Relaxed structures: F-43m GaSb(110) on R-3c LaAlO3(11-20)

3 cells of GaSb(110) on 2 of LaAlO3(11-20), with [1-1-2] along [2-201]; the film is strained by +1.1% and +0.8% in the plane and −0.4% along its normal. The learned potential PET-MAD placed the film on the substrate, for up to three pairs of terminations. DFT then relaxed up to 6 Å on each side of the interface, with the rest of the substrate held and the rest of the film rigid, and the same atoms of each slab alone.

The strained slab of F-43m GaSb(110) alone (33 Ga and 33 Sb atoms), relaxed in r2SCAN+rVV10:
66
Lattice="-0.0204 7.5582 0 -10.6788 0 0 0 0 35.84" pbc="T T F"
Sb -6.361 0.403 6.926
Sb -9.928 2.922 6.926
Sb -2.815 5.442 6.925
Ga -8.881 0.618 7.68
Ga -1.769 3.138 7.68
Ga -5.335 5.657 7.68
Ga -5.598 1.482 9.246
Ga -9.165 4.001 9.246
Ga -2.053 6.521 9.246
Sb -2.932 1.477 9.343
Sb -6.498 3.997 9.343
Sb -10.065 6.516 9.343
Sb -6.465 0.256 11.449
Sb -10.031 2.775 11.449
Sb -2.919 5.295 11.449
Ga -9.133 0.259 11.481
Ga -2.021 2.778 11.481
Ga -5.587 5.298 11.481
Ga -5.584 1.51 13.616
Sb -2.92 1.501 13.616
Ga -9.151 4.03 13.616
Sb -6.486 4.02 13.616
Sb -10.052 6.54 13.616
Ga -2.038 6.549 13.616
Sb -6.476 0.241 15.769
Ga -9.14 0.251 15.768
Sb -10.042 2.76 15.769
Ga -2.028 2.77 15.768
Ga -5.594 5.289 15.768
Sb -2.93 5.28 15.769
Ga -5.584 1.51 17.92
Sb -2.92 1.501 17.921
Ga -9.151 4.03 17.92
Sb -6.486 4.02 17.921
Sb -10.052 6.54 17.921
Ga -2.038 6.549 17.92
Sb -6.476 0.241 20.073
Ga -9.14 0.251 20.073
Sb -10.042 2.76 20.073
Ga -2.028 2.77 20.073
Ga -5.594 5.289 20.073
Sb -2.93 5.28 20.073
Ga -5.584 1.51 22.225
Sb -2.92 1.501 22.226
Ga -9.151 4.03 22.225
Sb -6.486 4.02 22.226
Sb -10.052 6.54 22.226
Ga -2.038 6.549 22.225
Ga -9.128 0.261 24.365
Sb -6.457 0.26 24.396
Sb -10.024 2.78 24.396
Ga -2.015 2.78 24.365
Ga -5.582 5.3 24.365
Sb -2.911 5.299 24.396
Sb -2.926 1.485 26.501
Sb -6.493 4.005 26.501
Sb -10.059 6.524 26.501
Ga -5.595 1.49 26.618
Ga -9.162 4.01 26.618
Ga -2.049 6.529 26.618
Ga -8.878 0.622 28.168
Ga -1.766 3.142 28.168
Ga -5.332 5.661 28.168
Sb -6.36 0.404 28.933
Sb -9.926 2.924 28.933
Sb -2.814 5.443 28.933

The interface (28 Al, 33 Ga, 28 La, 84 O and 33 Sb atoms), relaxed in r2SCAN+rVV10:
206
Lattice="-0.0204 7.5582 0 -10.6788 0 0 0 0 56" pbc="T T F"
O -8.99 0.021 7.154
O -3.65 0.021 7.154
O -7.043 3.759 7.156
O -1.704 3.759 7.156
O -5.355 5.668 8.05
O -0.015 5.668 8.05
La -8.014 1.893 8.14
La -2.674 1.893 8.14
La -8.025 5.67 8.095
La -2.686 5.67 8.095
O -10.682 1.89 8.183
O -5.343 1.89 8.183
Al -5.569 3.799 8.244
Al -0.229 3.799 8.244
Al -10.48 7.539 8.244
Al -5.141 7.539 8.244
O -9.275 3.832 9.309
O -3.936 3.832 9.309
O -6.774 7.505 9.304
O -1.435 7.505 9.304
O -6.558 3.844 9.734
O -1.219 3.844 9.734
O -9.491 7.489 9.732
O -4.151 7.489 9.732
O -8.014 1.889 10.742
O -2.675 1.889 10.742
Al -8.024 0.007 10.858
Al -2.685 0.007 10.858
La -5.345 1.892 10.864
La -0.006 1.892 10.864
Al -8.004 3.772 10.86
Al -2.665 3.772 10.86
La -5.355 5.67 10.878
La -0.016 5.67 10.878
O -8.023 5.67 10.964
O -2.683 5.67 10.964
O -6.634 0.082 12.152
O -1.295 0.082 12.152
O -9.393 3.697 12.155
O -4.053 3.697 12.155
O -9.291 0.105 12.262
O -3.952 0.105 12.262
O -6.736 3.671 12.261
O -1.396 3.671 12.261
O -5.355 5.669 13.386
O -0.015 5.669 13.386
Al -5.339 0 13.537
Al 0 0 13.537
La -8.014 1.89 13.537
La -2.675 1.89 13.537
Al -5.35 3.779 13.537
Al -0.01 3.779 13.537
La -8.024 5.669 13.537
La -2.685 5.669 13.537
O -5.345 1.89 13.687
O -0.005 1.89 13.687
O -6.76 3.885 14.799
O -1.42 3.885 14.799
O -9.289 7.452 14.799
O -3.95 7.452 14.799
O -9.43 3.885 14.95
O -4.09 3.885 14.95
O -6.619 7.452 14.95
O -1.28 7.452 14.95
O -8.014 1.89 16.061
O -2.675 1.89 16.061
Al -8.009 0 16.212
Al -2.67 0 16.212
La -5.345 1.89 16.212
La -0.005 1.89 16.212
Al -8.019 3.779 16.212
Al -2.68 3.779 16.212
La -5.355 5.669 16.212
La -0.015 5.669 16.212
O -8.024 5.669 16.362
O -2.685 5.669 16.362
O -9.419 0.106 17.474
O -4.08 0.106 17.474
O -6.609 3.673 17.474
O -1.27 3.673 17.474
O -6.75 0.106 17.624
O -1.41 0.106 17.624
O -9.279 3.673 17.624
O -3.939 3.673 17.624
O -5.355 5.669 18.736
O -0.015 5.669 18.736
Al -5.339 0 18.887
Al 0 0 18.887
La -8.014 1.89 18.887
La -2.675 1.89 18.887
Al -5.35 3.779 18.887
Al -0.01 3.779 18.887
La -8.024 5.669 18.887
La -2.685 5.669 18.887
O -5.345 1.89 19.037
O -0.005 1.89 19.037
O -9.315 3.9 20.198
O -3.977 3.884 20.154
O -6.717 7.44 20.225
O -4.045 7.474 20.248
O -1.375 7.467 20.183
O -6.652 3.875 20.291
O -1.313 3.851 20.252
O -9.389 7.465 20.288
O -2.691 1.892 21.441
O -8.007 1.885 21.454
Al -2.716 3.783 21.528
Al -2.66 7.556 21.548
La -5.349 1.913 21.574
La -0.011 1.869 21.56
Al -8.039 3.781 21.597
La -5.355 5.681 21.556
O -2.664 5.668 21.626
La -0.016 5.657 21.562
Al -8.016 7.555 21.604
O -8.031 5.67 21.761
O -1.21 0.056 22.734
O -4.183 3.782 22.668
O -9.44 3.647 22.766
O -6.648 0.099 22.853
O -3.913 0.041 23.033
O -1.441 3.703 23.035
O -9.234 0.072 23.175
O -6.825 3.723 23.162
Al -5.426 0.062 24.149
Al -10.564 3.733 24.131
O -0.03 5.607 24.106
O -5.371 5.735 24.131
O -5.246 1.916 24.19
Al -5.189 3.8 24.241
La -2.715 5.616 24.152
Al -0.172 7.53 24.224
La -2.674 1.913 24.286
O -0.083 1.877 24.34
La -7.955 5.681 24.342
La -8 1.886 24.409
O -3.631 3.876 25.179
O -1.692 7.358 25.289
O -9.251 3.762 25.381
O -6.535 0.183 25.595
Sb -6.432 3.822 26.983
Ga -5.82 1.165 27.139
Sb -9.709 6.843 27.071
Ga -9.035 4.226 27.246
Ga -1.627 7.148 27.249
Sb -3.157 1.629 27.399
Sb -2.835 5.38 29.039
Ga -5.49 5.138 29.145
Sb -10.108 2.8 29.214
Sb -6.486 0.054 29.373
Ga -9.084 0.339 29.374
Ga -2.103 2.891 29.404
Sb -6.444 3.986 31.344
Ga -9.131 4.05 31.349
Ga -2.068 6.532 31.317
Ga -5.533 1.489 31.386
Sb -10.082 6.548 31.4
Sb -2.898 1.497 31.45
Sb -6.454 0.249 33.522
Ga -9.119 0.259 33.521
Sb -10.021 2.769 33.522
Ga -2.007 2.778 33.521
Ga -5.573 5.298 33.521
Sb -2.908 5.288 33.522
Ga -5.563 1.519 35.674
Sb -2.898 1.509 35.674
Ga -9.129 4.038 35.674
Sb -6.465 4.029 35.674
Sb -10.031 6.548 35.674
Ga -2.017 6.558 35.674
Sb -6.454 0.249 37.827
Ga -9.119 0.259 37.826
Sb -10.021 2.769 37.827
Ga -2.007 2.778 37.826
Ga -5.573 5.298 37.826
Sb -2.908 5.288 37.827
Ga -5.563 1.519 39.979
Sb -2.898 1.509 39.979
Ga -9.129 4.038 39.979
Sb -6.465 4.029 39.979
Sb -10.031 6.548 39.979
Ga -2.017 6.558 39.979
Sb -6.454 0.249 42.132
Ga -9.119 0.259 42.131
Sb -10.021 2.769 42.132
Ga -2.007 2.778 42.131
Ga -5.573 5.298 42.131
Sb -2.908 5.288 42.132
Ga -5.55 1.529 44.271
Sb -2.88 1.529 44.302
Ga -9.117 4.049 44.271
Sb -6.446 4.048 44.302
Sb -10.012 6.567 44.302
Ga -2.004 6.568 44.271
Sb -6.461 0.234 46.407
Sb -10.028 2.753 46.407
Sb -2.915 5.273 46.407
Ga -9.13 0.239 46.523
Ga -2.018 2.758 46.523
Ga -5.584 5.278 46.523
Ga -5.301 1.89 48.074
Ga -8.867 4.41 48.074
Ga -1.755 6.929 48.074
Sb -2.782 1.673 48.839
Sb -6.349 4.192 48.839
Sb -9.915 6.711 48.839

The interface (28 Al, 33 Ga, 28 La, 84 O and 33 Sb atoms), relaxed in r2SCAN+rVV10:
206
Lattice="-0.0204 7.5582 0 -10.6788 0 0 0 0 56" pbc="T T F"
O -9.022 0.021 7.139
O -3.682 0.021 7.139
O -9.048 3.772 7.183
O -3.709 3.772 7.183
O -5.52 5.679 7.985
O -0.18 5.679 7.985
La -8.076 1.896 8.126
La -2.736 1.896 8.126
La -8.083 5.682 8.107
La -2.744 5.682 8.107
O -5.452 1.883 8.152
O -0.112 1.883 8.152
Al -10.53 7.535 8.23
Al -5.19 7.535 8.23
Al -10.54 3.81 8.253
Al -5.201 3.81 8.253
O -6.767 3.824 9.335
O -1.428 3.824 9.335
O -6.718 7.517 9.414
O -1.378 7.517 9.414
O -9.489 3.871 9.724
O -4.15 3.871 9.724
O -9.435 7.45 9.655
O -4.096 7.45 9.655
O -8.032 1.891 10.726
O -2.693 1.891 10.726
Al -8.011 3.773 10.85
Al -2.672 3.773 10.85
Al -8.014 0.006 10.851
Al -2.675 0.006 10.851
La -5.359 1.877 10.854
La -0.02 1.877 10.854
La -5.397 5.689 10.878
La -0.058 5.689 10.878
O -7.969 5.666 10.969
O -2.629 5.666 10.969
O -6.587 3.672 12.093
O -1.248 3.672 12.093
O -9.346 0.093 12.204
O -6.683 0.099 12.198
O -4.007 0.093 12.204
O -1.344 0.099 12.198
O -9.243 3.693 12.313
O -3.903 3.693 12.313
O -5.355 5.669 13.377
O -0.015 5.669 13.377
Al -5.339 0 13.528
Al 0 0 13.528
La -8.014 1.89 13.528
La -2.675 1.89 13.528
Al -5.35 3.779 13.528
Al -0.01 3.779 13.528
La -8.024 5.669 13.528
La -2.685 5.669 13.528
O -5.345 1.89 13.678
O -0.005 1.89 13.678
O -6.76 3.885 14.79
O -1.42 3.885 14.79
O -9.289 7.452 14.79
O -3.95 7.452 14.79
O -9.43 3.885 14.941
O -4.09 3.885 14.941
O -6.619 7.452 14.941
O -1.28 7.452 14.941
O -8.014 1.89 16.052
O -2.675 1.89 16.052
Al -8.009 0 16.203
Al -2.67 0 16.203
La -5.345 1.89 16.203
La -0.005 1.89 16.203
Al -8.019 3.779 16.203
Al -2.68 3.779 16.203
La -5.355 5.669 16.203
La -0.015 5.669 16.203
O -8.024 5.669 16.353
O -2.685 5.669 16.353
O -9.419 0.106 17.465
O -4.08 0.106 17.465
O -6.609 3.673 17.465
O -1.27 3.673 17.465
O -6.75 0.106 17.615
O -1.41 0.106 17.615
O -9.279 3.673 17.615
O -3.939 3.673 17.615
O -5.355 5.669 18.727
O -0.015 5.669 18.727
Al -5.339 0 18.878
Al 0 0 18.878
La -8.014 1.89 18.878
La -2.675 1.89 18.878
Al -5.35 3.779 18.878
Al -0.01 3.779 18.878
La -8.024 5.669 18.878
La -2.685 5.669 18.878
O -5.345 1.89 19.028
O -0.005 1.89 19.028
O -9.234 7.459 20.064
O -3.911 7.457 20.106
O -1.392 3.85 20.195
O -6.723 3.852 20.182
O -9.399 3.874 20.262
O -4.063 3.885 20.259
O -6.578 7.486 20.346
O -1.252 7.487 20.324
O -8.018 1.885 21.451
O -2.7 1.889 21.473
La -0.017 5.678 21.533
Al -2.698 7.545 21.546
La -5.39 1.894 21.578
La -0.02 1.902 21.551
Al -8.018 3.783 21.562
Al -2.706 3.788 21.561
La -5.383 5.63 21.566
O -7.979 5.672 21.642
Al -8.047 7.551 21.554
O -2.647 5.667 21.673
O -9.562 0.032 22.605
O -4.137 7.547 22.749
O -6.668 3.682 22.924
O -4.013 3.743 22.891
O -9.314 3.768 22.895
O -1.413 3.709 23.003
O -6.829 0.062 23.127
O -1.508 0.1 23.068
O -0.194 5.695 24.03
Al -10.619 3.805 24.121
Al -10.596 0.04 24.168
O -5.31 1.835 24.232
La -2.697 1.855 24.225
O -0.024 1.941 24.16
Al -5.279 3.723 24.224
O -5.444 5.638 24.151
La -2.711 5.684 24.217
Al -5.275 7.532 24.163
La -8.062 5.656 24.257
La -8.113 1.889 24.356
O -9.034 7.553 25.081
O -3.89 7.454 25.386
O -3.769 3.77 25.453
O -9.69 4.017 25.619
Ga -6.789 3.301 26.862
Sb -0.774 7.547 26.915
Ga -9.912 5.171 27.131
Ga -3.345 0.353 27.184
Sb -4.215 2.944 27.323
Sb -7.357 5.817 27.327
Ga -10.383 1.454 28.983
Sb -7.705 1.841 29.031
Sb -0.474 4.016 29.162
Ga -3.089 4.311 29.261
Sb -4.208 6.727 29.347
Ga -6.825 6.964 29.517
Sb -0.489 0.364 31.29
Sb -4.129 2.944 31.309
Ga -6.833 2.966 31.281
Ga -10.357 5.391 31.309
Ga -3.131 0.462 31.372
Sb -7.722 5.463 31.432
Ga -10.321 1.679 33.48
Sb -7.656 1.67 33.48
Ga -3.209 4.199 33.48
Sb -0.544 4.189 33.48
Ga -6.775 6.718 33.48
Sb -4.11 6.708 33.48
Ga -3.198 0.419 35.632
Sb -0.534 0.41 35.633
Ga -6.765 2.939 35.632
Sb -4.1 2.929 35.633
Sb -7.667 5.449 35.633
Ga -10.331 5.458 35.632
Ga -10.321 1.679 37.785
Sb -7.656 1.67 37.785
Ga -3.209 4.199 37.785
Sb -0.544 4.189 37.785
Ga -6.775 6.718 37.785
Sb -4.11 6.708 37.785
Ga -3.198 0.419 39.937
Sb -0.534 0.41 39.938
Ga -6.765 2.939 39.937
Sb -4.1 2.929 39.938
Sb -7.667 5.449 39.938
Ga -10.331 5.458 39.937
Ga -10.321 1.679 42.09
Sb -7.656 1.67 42.09
Ga -3.209 4.199 42.09
Sb -0.544 4.189 42.09
Ga -6.775 6.718 42.09
Sb -4.11 6.708 42.09
Ga -3.186 0.43 44.229
Ga -6.752 2.949 44.229
Ga -10.319 5.469 44.229
Sb -0.515 0.429 44.261
Sb -4.082 2.949 44.261
Sb -7.648 5.468 44.261
Sb -7.663 1.654 46.365
Sb -0.551 4.174 46.365
Sb -4.117 6.693 46.365
Ga -10.332 1.659 46.482
Ga -3.22 4.178 46.482
Ga -6.786 6.698 46.482
Ga -2.936 0.791 48.032
Ga -6.503 3.311 48.032
Ga -10.069 5.83 48.032
Sb -0.418 0.573 48.797
Sb -3.984 3.093 48.797
Sb -7.551 5.612 48.797
